Relaxed point defects in KSiGe2P3 (Pmc21)

Each is one defect in a periodic cell, named by the atoms that it adds and removes. Nearby atoms may have rearranged, and its site needn't be the most stable one. Unless it was free, the lattice is the bulk crystal's, which may come from another functional.

K in place of one Si atom (Ge16K9P24Si7, charge -1), loosely relaxed in r2SCAN:
56
Lattice="7.2292 9.2089 0 7.2292 -9.2089 0 7.2292 0 -10.5453" pbc="T T T"
Si 10.836 -1.464 -10.426
Si 18.049 -1.472 -10.438
K 14.283 -2.126 -10.266
Si 14.445 7.892 -10.339
K 12.635 3.6 -9.45
P 10.847 0.591 -9.412
P 18.066 0.577 -9.409
P 14.466 0.845 -9.426
K 16.291 3.581 -9.447
K 12.637 -5.753 -9.262
K 16.269 -5.72 -9.288
P 7.224 0.655 -9.286
P 18.002 -2.999 -8.754
P 14.462 6.234 -8.849
P 10.919 -2.994 -8.73
Ge 16.18 0.21 -8.035
Ge 12.74 0.279 -8.039
Ge 9.063 0.024 -7.923
Ge 19.846 0.013 -7.919
P 14.452 -3.411 -7.602
Ge 9.018 -2.431 -7.351
Ge 12.652 6.759 -7.37
Ge 12.607 -2.114 -7.264
Ge 16.371 -2.154 -7.162
P 12.656 -7.392 -6.386
P 9.053 1.817 -6.38
P 12.657 1.966 -6.392
P 16.269 1.953 -6.418
Si 10.82 -7.71 -5.089
Si 7.238 1.377 -5.061
Si 10.882 1.478 -5.073
Si 14.474 1.516 -5.086
K 12.66 5.621 -4.316
K 9.09 -3.55 -4.247
P 10.91 -0.568 -4.196
P 3.586 -0.539 -4.192
P 7.24 -0.661 -4.105
P 14.476 -0.538 -4.107
K 12.689 -3.49 -3.983
K 9.109 5.753 -3.919
P 10.877 -6.174 -3.471
P 7.249 -6.146 -3.477
P 7.251 2.94 -3.461
P 10.837 3.018 -3.46
Ge 9.106 -0.18 -2.694
Ge 5.373 -0.138 -2.707
Ge 1.843 -0.001 -2.676
Ge 12.649 -0.007 -2.68
Ge 9.057 -6.751 -2.025
Ge 5.433 2.318 -2.029
Ge 9.054 2.28 -2.029
Ge 12.668 2.446 -2.027
P 4.838 -2.104 -1.595
P 9.401 -2.087 -1.438
P 12.702 -1.776 -1.095
P 8.968 7.436 -1.075

K in place of one Si atom (Ge16K9P24Si7, charge -3), relaxed in r2SCAN:
56
Lattice="7.2292 9.2089 0 7.2292 -9.2089 0 7.2292 0 -10.5453" pbc="T T T"
Si 10.849 -1.459 -10.499
Si 18.068 -1.454 -10.5
Si 14.459 7.889 -10.399
K 14.455 -2.262 -9.867
P 10.855 0.561 -9.414
P 18.06 0.564 -9.41
P 14.458 0.83 -9.373
K 12.635 3.513 -9.428
K 16.287 3.514 -9.427
P 7.233 0.629 -9.298
K 12.678 -5.703 -9.189
K 16.25 -5.702 -9.19
P 14.458 6.194 -8.958
P 10.9 -3.006 -8.875
P 18.018 -3.004 -8.88
Ge 19.842 -0.031 -7.952
Ge 12.734 0.074 -8.021
Ge 16.181 0.071 -8.02
Ge 9.08 -0.033 -7.948
Ge 9.039 -2.518 -7.463
Ge 12.646 6.694 -7.465
P 14.461 -3.586 -7.114
Ge 12.43 -2.299 -7.057
Ge 16.494 -2.301 -7.059
P 12.631 1.902 -6.463
P 16.29 1.901 -6.464
P 12.649 -7.438 -6.405
P 9.04 1.771 -6.404
Si 14.461 1.557 -5.155
Si 10.814 -7.711 -5.093
Si 7.23 1.392 -5.071
Si 10.876 1.499 -5.094
K 9.129 -3.449 -4.287
K 12.572 5.756 -4.291
P 14.46 -0.469 -4.15
P 7.23 -0.614 -4.076
P 3.588 -0.51 -4.148
P 10.873 -0.508 -4.147
K 12.725 -3.463 -4.036
K 8.972 5.75 -4.037
P 7.233 -6.072 -3.564
P 10.872 -6.133 -3.512
P 7.23 2.972 -3.486
P 10.82 3.074 -3.511
Ge 9.037 -9.135 -2.706
Ge 5.38 -0.095 -2.655
Ge 9.079 -0.091 -2.657
Ge 12.654 0.074 -2.707
Ge 9.027 -6.667 -2.071
Ge 12.668 2.54 -2.072
Ge 5.422 2.379 -2.046
Ge 9.038 2.381 -2.045
P 5.129 -2.02 -1.424
P 9.323 -2.01 -1.417
P 12.719 -1.716 -1.168
P 8.97 7.493 -1.168

K in place of one Si atom (Ge16K9P24Si7, charge +2, atomic moments summing to 0.5 μB), relaxed in r2SCAN:
56
Lattice="7.2292 9.2089 0 7.2292 -9.2089 0 7.2292 0 -10.5453" pbc="T T T"
Si 10.854 -1.399 -10.394
Si 18.066 -1.398 -10.396
K 14.457 -2.643 -10.269
Si 14.46 7.888 -10.332
K 12.646 3.654 -9.558
K 16.272 3.658 -9.567
P 14.462 0.603 -9.55
P 10.848 0.648 -9.404
P 18.074 0.648 -9.403
K 12.625 -5.769 -9.255
P 7.232 0.676 -9.322
K 9.048 3.443 -9.252
P 14.462 6.269 -8.806
P 10.997 -2.954 -8.703
P 17.93 -2.955 -8.706
Ge 12.738 0.42 -8.046
Ge 16.186 0.418 -8.043
Ge 12.641 -9.131 -7.925
Ge 9.052 0.078 -7.926
Ge 12.666 -1.953 -7.389
Ge 16.261 -1.957 -7.397
Ge 9.007 -2.351 -7.283
Ge 12.688 6.858 -7.283
P 14.464 -3.397 -7.149
P 12.649 -7.363 -6.378
P 9.04 1.845 -6.379
P 12.671 2.029 -6.361
P 16.249 2.027 -6.36
Si 10.824 -7.722 -5.081
Si 7.23 1.378 -5.076
Si 10.866 1.489 -5.084
Si 14.459 1.525 -5.031
K 9.057 -3.652 -4.271
P 3.523 -0.601 -4.262
P 10.938 -0.598 -4.262
K 12.636 5.555 -4.274
P 7.23 -0.713 -4.208
P 14.458 -0.557 -4.099
K 12.67 -3.549 -3.966
K 9.016 5.653 -3.961
P 7.228 2.906 -3.46
P 7.232 -6.174 -3.397
P 10.865 -6.223 -3.436
P 10.825 2.99 -3.441
Ge 5.38 -0.185 -2.798
Ge 9.08 -0.183 -2.799
Ge 12.636 -0.028 -2.681
Ge 9.053 9.176 -2.681
Ge 9.03 2.228 -2.051
Ge 9.055 -6.806 -1.98
Ge 5.431 2.225 -2.047
Ge 12.633 2.41 -1.983
P 4.946 -2.05 -1.506
P 9.51 -2.046 -1.504
P 12.695 -1.807 -1.081
P 8.997 7.398 -1.08

K in place of one Si atom (Ge16K9P24Si7, charge -2, atomic moments summing to 0.5 μB), relaxed in r2SCAN:
56
Lattice="7.2292 9.2089 0 7.2292 -9.2089 0 7.2292 0 -10.5453" pbc="T T T"
Si 10.847 -1.464 -10.464
Si 18.054 -1.462 -10.464
Si 14.448 7.9 -10.37
K 14.414 -2.143 -10.063
P 10.851 0.577 -9.418
P 18.057 0.574 -9.41
P 14.457 0.873 -9.407
K 12.622 3.569 -9.432
K 16.28 3.559 -9.428
K 12.639 -5.728 -9.253
K 16.255 -5.717 -9.251
P 7.223 0.653 -9.297
P 14.454 6.226 -8.899
P 10.906 -2.997 -8.796
P 17.998 -2.994 -8.798
Ge 12.741 0.169 -8.041
Ge 16.168 0.151 -8.036
Ge 9.068 0.006 -7.941
Ge 19.841 0.006 -7.936
P 14.446 -3.513 -7.415
Ge 9.024 -2.461 -7.407
Ge 12.648 6.744 -7.413
Ge 12.514 -2.204 -7.146
Ge 16.412 -2.212 -7.103
P 12.652 -7.404 -6.394
P 9.047 1.8 -6.393
P 12.644 1.921 -6.431
P 16.28 1.924 -6.438
Si 10.818 -7.714 -5.09
Si 7.234 1.384 -5.067
Si 10.879 1.485 -5.085
Si 14.467 1.526 -5.121
K 9.107 -3.516 -4.264
K 12.632 5.677 -4.295
P 3.589 -0.531 -4.178
P 10.888 -0.543 -4.177
P 7.235 -0.639 -4.091
P 14.469 -0.519 -4.133
K 12.699 -3.48 -4.009
K 9.07 5.745 -3.951
P 10.885 -6.165 -3.483
P 7.241 -6.128 -3.513
P 7.242 2.953 -3.473
P 10.825 3.036 -3.48
Ge 9.056 -9.181 -2.695
Ge 5.374 -0.128 -2.681
Ge 9.095 -0.13 -2.679
Ge 12.649 0.022 -2.698
Ge 9.049 -6.721 -2.048
Ge 5.437 2.338 -2.026
Ge 9.044 2.333 -2.024
Ge 12.663 2.48 -2.048
P 5.011 -2.076 -1.495
P 9.384 -2.054 -1.448
P 12.706 -1.753 -1.124
P 8.967 7.465 -1.115

K in place of one P atom (Ge16K9P23Si8, charge +2), relaxed in r2SCAN:
56
Lattice="7.2292 9.2089 0 7.2292 -9.2089 0 7.2292 0 -10.5453" pbc="T T T"
Si 10.856 -1.409 -10.404
Si 17.996 -1.427 -10.286
Si 14.285 -1.302 -10.33
Si 14.446 7.789 -10.301
K 12.621 -5.82 -9.567
K 16.427 -5.761 -9.62
P 14.51 0.798 -9.474
P 10.869 0.609 -9.401
P 18.088 0.613 -9.358
K 12.704 3.589 -9.379
K 16.337 3.589 -9.442
P 7.261 0.598 -9.322
P 11.08 -3.04 -8.894
P 14.544 6.185 -8.755
P 17.969 -2.99 -8.672
Ge 13.34 -2.26 -8.199
Ge 9.097 -0.033 -7.955
Ge 12.741 0.138 -8.047
Ge 16.24 0.153 -7.981
Ge 19.89 -0.005 -7.939
Ge 9.238 -2.459 -7.314
Ge 12.714 6.781 -7.255
Ge 16.37 -2.182 -7.083
P 12.633 -7.432 -6.415
K 14.491 -4.803 -6.443
P 9.034 1.738 -6.413
P 12.601 1.778 -6.391
P 16.191 1.898 -6.426
Si 10.776 -7.751 -5.132
Si 7.215 1.35 -5.084
Si 10.808 1.355 -5.061
Si 14.413 1.401 -5.089
P 3.538 -0.582 -4.184
K 8.936 -3.512 -4.119
P 7.201 -0.64 -4.083
P 14.402 -0.629 -4.077
K 12.61 5.673 -4.097
P 10.791 -0.646 -4.017
K 12.517 -3.444 -3.77
K 9.114 5.723 -3.712
P 10.798 -6.165 -3.582
P 14.399 3.009 -3.56
P 7.203 2.986 -3.546
P 10.801 2.975 -3.541
Ge 5.351 0.01 -2.765
Ge 16.226 -0.009 -2.697
Ge 8.974 -0.055 -2.597
Ge 12.608 -0.021 -2.622
Ge 8.991 -6.762 -2.137
Ge 5.356 2.443 -2.103
Ge 9.001 2.433 -2.053
Ge 12.614 2.44 -2.091
P 5.381 -1.742 -1.225
P 9.006 7.44 -1.102
P 8.922 -1.858 -1.016
P 12.602 -1.803 -1.04

K in place of one P atom (Ge16K9P23Si8, charge +4), relaxed in r2SCAN:
56
Lattice="7.2292 9.2089 0 7.2292 -9.2089 0 7.2292 0 -10.5453" pbc="T T T"
Si 10.865 -1.321 -10.42
Si 18.05 -1.319 -10.421
Si 14.459 7.899 -10.338
K 16.433 -5.651 -9.695
K 12.493 -5.644 -9.7
P 7.229 0.782 -9.532
P 11.026 0.664 -9.408
P 17.889 0.666 -9.411
K 12.747 3.493 -9.388
K 16.174 3.497 -9.388
P 10.771 -3.021 -8.996
P 18.144 -3.02 -8.998
P 14.457 6.284 -8.68
P 14.461 -1.131 -8.428
Ge 12.621 -8.936 -8.132
Ge 9.064 0.274 -8.13
Ge 12.361 -0.22 -7.658
Ge 16.559 -0.216 -7.656
Ge 9.11 -2.102 -7.526
Ge 12.575 7.107 -7.528
Ge 11.549 -2.448 -6.817
Ge 10.133 6.76 -6.821
K 14.455 -4.357 -6.606
P 12.631 -7.279 -6.489
P 12.68 1.77 -6.47
P 16.24 1.774 -6.468
P 9.059 1.933 -6.487
Si 7.23 1.464 -5.205
Si 10.833 -7.717 -5.135
Si 14.46 1.397 -5.116
Si 10.859 1.491 -5.136
K 12.651 5.712 -4.35
K 9.044 -3.496 -4.335
P 7.228 -0.573 -4.255
P 14.463 -0.621 -4.132
P 3.608 -0.549 -4.145
P 10.853 -0.549 -4.142
K 12.559 -3.477 -3.651
K 9.146 5.734 -3.654
P 10.847 -6.144 -3.576
P 7.233 3.06 -3.636
P 10.846 3.068 -3.581
P 14.459 3.055 -3.638
Ge 5.453 0.062 -2.82
Ge 9.004 0.067 -2.822
Ge 12.672 0.051 -2.726
Ge 16.252 0.052 -2.724
Ge 9.017 -6.715 -2.17
Ge 12.671 2.493 -2.172
Ge 5.448 2.486 -2.139
Ge 9.019 2.492 -2.139
P 5.43 -1.732 -1.22
P 9.027 -1.727 -1.223
P 12.656 -1.691 -1.113
P 9.032 7.516 -1.114
Si 7.228 -1.286 -0.046

K in place of one P atom (Ge16K9P23Si8, charge -2), loosely relaxed in r2SCAN:
56
Lattice="7.2292 9.2089 0 7.2292 -9.2089 0 7.2292 0 -10.5453" pbc="T T T"
Si 14.456 -1.363 -10.357
Si 18.076 -1.364 -10.356
K 12.626 -5.685 -9.368
K 16.269 -5.697 -9.397
K 12.679 3.52 -9.375
P 14.464 0.614 -9.264
P 18.069 0.615 -9.266
P 7.167 0.711 -9.276
P 10.903 0.711 -9.274
P 10.831 -2.853 -9.005
P 14.471 6.355 -9.007
P 14.445 -3.01 -8.861
P 18.089 -3.014 -8.863
K 16.264 3.458 -8.848
Ge 9.034 0.079 -7.955
Ge 16.268 -0.017 -7.863
Ge 5.429 0.042 -7.835
Ge 12.643 0.04 -7.836
Ge 9.036 -2.423 -7.493
Ge 12.597 -2.479 -7.412
Ge 16.268 -2.482 -7.432
Ge 12.705 6.731 -7.414
P 9.036 1.9 -6.413
P 12.613 -7.324 -6.337
P 16.265 1.709 -6.261
P 12.688 1.884 -6.338
Si 7.232 1.525 -5.081
Si 10.84 1.525 -5.081
Si 10.851 -7.882 -4.951
Si 14.45 1.327 -4.95
K 9.036 5.771 -4.445
K 9.041 -3.528 -4.164
K 12.554 -3.471 -4.101
P 3.673 -0.688 -4.088
P 14.399 -0.686 -4.086
P 7.276 -0.517 -4.118
P 10.797 -0.517 -4.12
K 12.75 5.739 -4.112
P 7.226 3.095 -3.477
P 10.848 3.095 -3.474
P 7.317 -6.305 -3.363
P 10.756 -6.306 -3.364
Ge 5.429 -0.032 -2.727
Ge 9.037 0.043 -2.677
Ge 12.64 -0.032 -2.726
Ge 9.036 8.576 -2.13
Ge 5.429 2.395 -2.023
Ge 12.645 2.395 -2.02
Ge 9.036 2.461 -2.02
Ge 9.037 -7.136 -1.874
P 5.444 -1.729 -1.117
P 9.038 -1.733 -1.128
P 12.629 -1.73 -1.117
K 9.043 5.549 -1.035
Si 3.523 -1.139 -0.007
Si 7.321 8.069 -0.009

K in place of one P atom (Ge16K9P23Si8, charge +1, atomic moments summing to 0.5 μB), relaxed in r2SCAN:
56
Lattice="7.2292 9.2089 0 7.2292 -9.2089 0 7.2292 0 -10.5453" pbc="T T T"
Si 10.811 -1.374 -10.45
Si 18.01 -1.449 -10.297
Si 14.442 7.808 -10.331
Si 14.254 -1.402 -10.238
K 16.43 -5.708 -9.626
K 12.589 -5.826 -9.546
P 10.846 0.621 -9.401
P 14.504 0.682 -9.384
K 16.315 3.498 -9.372
P 7.245 0.6 -9.316
P 18.068 0.573 -9.333
K 12.752 3.52 -9.346
P 10.973 -3.034 -9.002
P 14.583 6.176 -8.826
P 10.878 6.167 -8.735
Ge 13.133 -2.412 -8.124
Ge 9.081 -0.044 -7.962
Ge 12.683 0.046 -8.022
Ge 16.27 -0.005 -7.913
Ge 12.655 9.165 -7.931
Ge 9.219 -2.492 -7.381
Ge 12.758 6.72 -7.328
Ge 16.628 -2.294 -7.033
K 14.558 -4.776 -6.459
P 12.639 -7.446 -6.414
P 9.026 1.725 -6.408
P 12.578 1.744 -6.404
P 16.211 1.831 -6.437
Si 10.791 -7.745 -5.115
Si 7.213 1.37 -5.068
Si 14.409 1.416 -5.114
Si 10.796 1.369 -5.049
K 8.936 -3.464 -4.166
K 12.59 5.742 -4.152
P 14.404 -0.59 -4.088
P 3.573 -0.538 -4.107
P 7.194 -0.599 -4.031
P 10.777 -0.618 -3.983
K 12.532 -3.405 -3.821
K 9.139 5.785 -3.76
P 10.803 -6.118 -3.599
P 14.393 3.056 -3.613
P 7.209 3.027 -3.542
P 10.792 3.004 -3.542
Ge 5.367 0.077 -2.69
Ge 16.214 0.068 -2.705
Ge 12.619 0.018 -2.628
Ge 8.962 -0.036 -2.54
Ge 8.976 -6.685 -2.163
Ge 5.357 2.524 -2.091
Ge 12.629 2.489 -2.115
Ge 9.001 2.473 -2.039
P 5.374 -1.721 -1.209
P 8.973 7.505 -1.158
P 12.605 -1.772 -1.073
P 8.905 -1.874 -0.986

K in place of one P atom (Ge16K9P23Si8, charge +3, atomic moments summing to 0.4 μB), relaxed in r2SCAN:
56
Lattice="7.2292 9.2089 0 7.2292 -9.2089 0 7.2292 0 -10.5453" pbc="T T T"
Si 10.899 -1.326 -10.444
Si 18.019 -1.326 -10.443
Si 14.46 7.897 -10.338
K 12.493 -5.647 -9.701
K 16.43 -5.649 -9.7
P 7.23 0.772 -9.513
P 11.033 0.648 -9.401
P 17.882 0.648 -9.401
K 12.746 3.474 -9.403
K 16.176 3.477 -9.399
P 10.775 -3.017 -8.995
P 18.142 -3.018 -8.996
P 14.459 6.276 -8.688
P 14.458 -1.213 -8.448
Ge 12.612 -8.957 -8.122
Ge 9.075 0.25 -8.12
Ge 12.419 -0.229 -7.672
Ge 16.496 -0.228 -7.671
Ge 9.113 -2.128 -7.516
Ge 12.575 7.081 -7.518
Ge 11.581 -2.439 -6.825
Ge 10.105 6.768 -6.827
K 14.456 -4.373 -6.615
P 12.635 -7.293 -6.484
P 12.681 1.767 -6.477
P 16.238 1.768 -6.476
P 9.055 1.917 -6.484
Si 7.231 1.45 -5.189
Si 10.827 -7.72 -5.141
Si 14.459 1.406 -5.124
Si 10.863 1.488 -5.141
K 9.045 -3.47 -4.296
K 12.647 5.739 -4.298
P 7.23 -0.568 -4.216
P 3.601 -0.547 -4.156
P 10.861 -0.547 -4.155
P 14.461 -0.615 -4.136
K 9.145 5.733 -3.655
P 10.844 -6.144 -3.586
K 12.554 -3.477 -3.648
P 7.23 3.056 -3.633
P 10.85 3.065 -3.587
P 14.459 3.058 -3.64
Ge 5.427 0.033 -2.784
Ge 9.033 0.03 -2.783
Ge 12.668 0.049 -2.732
Ge 16.253 0.048 -2.731
Ge 9.018 -6.716 -2.174
Ge 12.673 2.493 -2.172
Ge 5.44 2.47 -2.141
Ge 9.022 2.469 -2.144
P 5.463 -1.75 -1.216
P 8.997 -1.752 -1.214
P 12.651 -1.686 -1.11
P 9.039 7.521 -1.111
Si 7.23 -0.861 -0.118

K in place of one P atom (Ge16K9P23Si8, charge -1, atomic moments summing to 0.5 μB), relaxed in r2SCAN:
56
Lattice="7.2292 9.2089 0 7.2292 -9.2089 0 7.2292 0 -10.5453" pbc="T T T"
Si 14.474 -1.37 -10.354
Si 18.058 -1.37 -10.354
K 12.616 -5.68 -9.364
K 12.691 3.526 -9.373
K 16.263 -5.672 -9.345
P 14.469 0.612 -9.274
P 18.064 0.614 -9.277
P 7.163 0.733 -9.282
P 10.905 0.733 -9.28
P 10.811 -2.848 -9.062
P 14.494 6.361 -9.064
P 14.448 -3.013 -8.862
P 18.087 -3.016 -8.865
K 16.264 3.457 -8.842
Ge 9.033 0.082 -7.968
Ge 5.421 0.021 -7.856
Ge 12.649 0.021 -7.858
Ge 16.269 -0.026 -7.871
Ge 12.572 -2.486 -7.454
Ge 9.037 -2.417 -7.532
Ge 12.731 6.722 -7.457
Ge 16.268 -2.48 -7.429
P 9.036 1.887 -6.412
P 12.587 -7.394 -6.309
P 12.713 1.815 -6.31
P 16.265 1.679 -6.243
Si 7.233 1.499 -5.074
Si 10.839 1.5 -5.074
Si 10.825 -7.923 -4.915
Si 14.476 1.289 -4.914
K 9.038 5.653 -4.521
K 9.039 -3.53 -4.186
K 12.565 -3.479 -4.144
P 7.276 -0.537 -4.115
P 10.798 -0.538 -4.118
K 12.744 5.734 -4.148
P 3.604 -0.706 -3.945
P 14.469 -0.703 -3.944
P 7.228 3.08 -3.481
P 10.847 3.079 -3.479
P 7.292 -6.29 -3.379
P 10.78 -6.292 -3.38
Ge 5.453 -0.023 -2.709
Ge 9.038 0.027 -2.668
Ge 12.618 -0.023 -2.709
Ge 1.807 -0.389 -1.992
Ge 5.44 2.405 -2.015
Ge 12.634 2.404 -2.012
Ge 9.036 2.451 -2.022
Ge 9.036 -6.942 -1.862
P 9.037 -1.756 -1.133
P 5.475 -1.738 -1.129
P 12.598 -1.74 -1.13
K 9.04 5.588 -1.129
Si 3.591 -1.11 -0.032
Si 7.252 8.099 -0.034

Ge in place of one K atom (Ge17K7P24Si8, charge +1), loosely relaxed in r2SCAN:
56
Lattice="7.2292 9.2089 0 7.2292 -9.2089 0 7.2292 0 -10.5453" pbc="T T T"
Si 10.823 -1.508 -10.383
Si 14.467 7.703 -10.385
Si 14.451 -1.352 -10.314
Si 18.071 -1.353 -10.317
Ge 9.032 2.352 -10.019
P 7.361 0.525 -9.361
P 10.7 0.524 -9.361
P 14.443 0.719 -9.39
P 18.076 0.716 -9.39
K 16.265 3.541 -9.406
K 12.965 -5.634 -9.337
K 12.325 3.581 -9.329
P 10.866 -3.037 -8.778
P 14.427 6.175 -8.778
P 14.47 -2.916 -8.744
P 18.052 -2.917 -8.746
Ge 12.632 -9.055 -7.953
Ge 12.661 0.154 -7.952
Ge 16.26 0.117 -7.946
Ge 9.03 -0.1 -7.775
Ge 9.033 -2.585 -7.302
Ge 12.645 -2.31 -7.339
Ge 16.262 -2.316 -7.304
Ge 12.645 6.899 -7.34
P 12.655 -7.299 -6.36
P 9.033 1.819 -6.386
P 12.643 1.912 -6.361
P 16.259 1.896 -6.366
Si 10.833 -7.76 -5.054
Si 7.231 1.453 -5.039
Si 10.836 1.452 -5.043
Si 14.46 1.45 -5.048
P 3.664 -0.628 -4.161
P 14.401 -0.628 -4.155
K 9.038 5.639 -4.224
K 12.695 5.704 -4.15
K 12.608 -3.501 -4.15
P 7.242 -0.576 -4.062
P 10.822 -0.576 -4.065
K 9.038 -3.484 -3.979
P 7.205 3.046 -3.473
P 10.859 3.044 -3.476
P 7.244 -6.23 -3.379
P 10.826 -6.233 -3.383
Ge 9.035 8.99 -2.784
Ge 5.418 -0.024 -2.661
Ge 12.642 -0.025 -2.659
Ge 9.033 0.043 -2.628
Ge 9.036 -7.08 -2.101
Ge 5.45 2.401 -1.972
Ge 12.614 2.401 -1.978
Ge 9.032 2.494 -2.023
P 9.031 7.279 -1.171
P 5.435 -1.812 -1.119
P 12.627 -1.817 -1.121
P 9.031 -1.747 -1.09

Ge in place of one K atom (Ge17K7P24Si8, charge -1), relaxed in r2SCAN:
56
Lattice="7.2292 9.2089 0 7.2292 -9.2089 0 7.2292 0 -10.5453" pbc="T T T"
Si 10.826 -1.43 -10.353
Si 14.486 7.782 -10.356
Si 14.461 -1.369 -10.301
Si 18.078 -1.366 -10.301
Ge 9.042 2.252 -10.172
P 7.339 0.629 -9.421
P 10.751 0.626 -9.418
K 16.267 3.516 -9.352
K 12.988 -5.7 -9.288
P 14.452 0.652 -9.301
P 18.086 0.655 -9.302
K 12.323 3.512 -9.279
P 10.857 -3.011 -8.782
P 14.487 -2.988 -8.785
P 18.057 -2.984 -8.785
P 14.456 6.202 -8.782
Ge 12.639 -9.166 -7.923
Ge 9.044 0.032 -7.883
Ge 12.674 0.032 -7.921
Ge 16.269 0.025 -7.918
Ge 9.042 -2.447 -7.324
Ge 12.7 -2.418 -7.32
Ge 16.272 -2.42 -7.334
Ge 12.615 6.801 -7.322
P 12.656 -7.366 -6.376
P 12.649 1.835 -6.377
P 16.267 1.826 -6.375
P 9.037 1.86 -6.373
Si 10.862 -7.778 -5.076
Si 14.442 1.43 -5.078
Si 7.229 1.468 -5.047
Si 10.844 1.466 -5.049
K 9.032 5.694 -4.177
K 12.62 -3.458 -4.099
P 3.664 -0.61 -4.109
P 14.411 -0.611 -4.111
K 12.675 5.75 -4.095
K 9.033 -3.445 -4.027
P 7.241 -0.543 -4.031
P 10.833 -0.544 -4.034
P 10.856 -6.187 -3.491
P 14.445 3.023 -3.495
P 7.208 3.066 -3.48
P 10.861 3.063 -3.482
Ge 9.037 9.102 -2.745
Ge 5.421 0.015 -2.625
Ge 12.654 0.014 -2.628
Ge 9.038 0.065 -2.608
Ge 9.034 -6.914 -2.178
Ge 5.424 2.467 -1.998
Ge 9.035 2.525 -2.024
Ge 12.649 2.466 -2.003
P 9.042 7.35 -1.159
P 5.437 -1.782 -1.099
P 12.644 -1.78 -1.099
P 9.04 -1.734 -1.088

Ge in place of one K atom (Ge17K7P24Si8, charge -3), loosely relaxed in r2SCAN:
56
Lattice="7.2292 9.2089 0 7.2292 -9.2089 0 7.2292 0 -10.5453" pbc="T T T"
Ge 16.342 -4.985 -10.507
Si 14.537 -1.72 -10.295
Si 18.004 -1.739 -10.294
Si 10.876 -1.515 -10.317
Si 14.436 7.685 -10.318
K 16.291 3.335 -9.514
K 13.083 -5.821 -9.42
P 14.488 0.392 -9.404
P 18.045 0.38 -9.413
P 7.231 0.486 -9.354
P 10.845 0.496 -9.354
K 12.297 3.385 -9.416
P 10.874 -3.153 -8.799
P 14.442 6.05 -8.797
P 14.424 -3.153 -8.582
P 10.877 6.037 -8.583
Ge 9.039 -0.068 -7.935
Ge 12.67 -0.085 -7.938
Ge 16.267 -0.092 -7.913
Ge 12.634 9.11 -7.945
Ge 9.044 -2.557 -7.373
Ge 12.59 -2.503 -7.24
Ge 16.267 -2.506 -7.211
Ge 12.717 6.689 -7.242
P 12.619 -7.445 -6.457
P 9.034 1.768 -6.448
P 12.678 1.776 -6.442
P 16.263 1.779 -6.428
Si 10.847 -7.729 -5.086
Si 7.228 1.442 -5.104
Si 10.837 1.444 -5.098
Si 14.45 1.484 -5.08
K 9.034 -3.311 -4.105
K 5.437 -3.325 -4.032
K 12.62 -3.328 -4.027
P 7.271 -0.471 -3.961
P 10.794 -0.47 -3.954
K 9.036 5.828 -3.994
P 3.595 -0.461 -3.931
P 14.472 -0.458 -3.927
P 7.194 3.166 -3.696
P 10.867 3.165 -3.687
P 10.861 -6.064 -3.589
P 14.427 3.152 -3.588
Ge 5.468 0.105 -2.564
Ge 12.599 0.104 -2.558
Ge 9.036 -9.047 -2.487
Ge 9.028 0.101 -2.378
Ge 9.027 2.672 -2.254
Ge 9.03 -6.476 -2.082
Ge 5.468 2.645 -2.119
Ge 12.594 2.643 -2.115
P 5.451 -1.802 -1.111
P 12.63 -1.811 -1.112
P 9.041 7.43 -1.107
P 9.045 -2.712 -0.877

Ge in place of one K atom (Ge17K7P24Si8, charge -2, atomic moments summing to 0.4 μB), loosely relaxed in r2SCAN:
56
Lattice="7.2292 9.2089 0 7.2292 -9.2089 0 7.2292 0 -10.5453" pbc="T T T"
Ge 16.305 -4.839 -10.407
Si 14.51 -1.674 -10.293
Si 18.023 -1.675 -10.299
Si 10.868 -1.509 -10.314
Si 14.437 7.698 -10.314
K 16.273 3.348 -9.517
K 13 -5.827 -9.385
P 14.492 0.414 -9.383
P 18.041 0.411 -9.385
K 12.327 3.381 -9.385
P 7.238 0.491 -9.328
P 10.839 0.494 -9.332
P 10.872 -3.147 -8.798
P 14.438 6.058 -8.799
P 14.431 -3.135 -8.612
P 10.869 6.071 -8.619
Ge 9.04 -0.075 -7.909
Ge 12.663 -0.095 -7.927
Ge 16.266 -0.087 -7.901
Ge 12.64 9.109 -7.927
Ge 9.041 -2.568 -7.365
Ge 12.587 -2.525 -7.237
Ge 16.267 -2.517 -7.217
Ge 12.715 6.676 -7.243
P 12.632 -7.45 -6.457
P 12.672 1.761 -6.454
P 9.036 1.771 -6.44
P 16.268 1.773 -6.413
Si 10.855 -7.752 -5.084
Si 7.232 1.439 -5.096
Si 10.84 1.439 -5.097
Si 14.45 1.458 -5.084
K 9.037 -3.336 -4.123
K 5.457 -3.343 -4.036
K 12.611 -3.346 -4.033
P 3.618 -0.493 -3.958
P 7.285 -0.477 -3.965
P 10.79 -0.476 -3.963
P 14.457 -0.492 -3.957
K 9.049 5.812 -4.012
P 7.18 3.171 -3.694
P 10.893 3.169 -3.692
P 10.851 -6.088 -3.583
P 14.452 3.121 -3.582
Ge 5.474 0.088 -2.573
Ge 12.601 0.091 -2.574
Ge 9.039 -9.098 -2.54
Ge 9.037 0.127 -2.403
Ge 9.036 2.678 -2.277
Ge 9.038 -6.557 -2.101
Ge 5.465 2.617 -2.123
Ge 12.608 2.619 -2.121
P 5.444 -1.808 -1.111
P 12.633 -1.805 -1.113
P 9.038 7.43 -1.104
P 9.037 -2.577 -0.903
